Relaxed surfaces of AlGeW6 (Pmma)

Miller indices refer to the conventional cell with roughly a = 4.5 Å, b = 4.5 Å, c = 12.2 Å. A slab's termination, or an adsorbate's site, needn't be the most stable one. Unless it was free, the lattice is the bulk crystal's, which may come from another functional.

A (001) slab (2 Al, 2 Ge and 12 W atoms), relaxed in r2SCAN:
16
Lattice="4.5248 0 0 0 4.5382 0 0 0 25.4048" pbc="T T F"
Ge 2.262 3.404 7.436
Al 0 1.135 7.474
W 2.262 1.135 8.842
W 0 3.404 8.842
W 0 1.135 10.337
W 2.262 3.404 10.327
W 2.262 1.135 11.96
W 0 3.404 11.953
W 2.262 3.404 13.445
W 0 1.135 13.452
W 2.262 1.135 15.078
W 0 3.404 15.068
W 0 1.135 16.562
W 2.262 3.404 16.563
Al 0 3.404 17.93
Ge 2.262 1.135 17.969
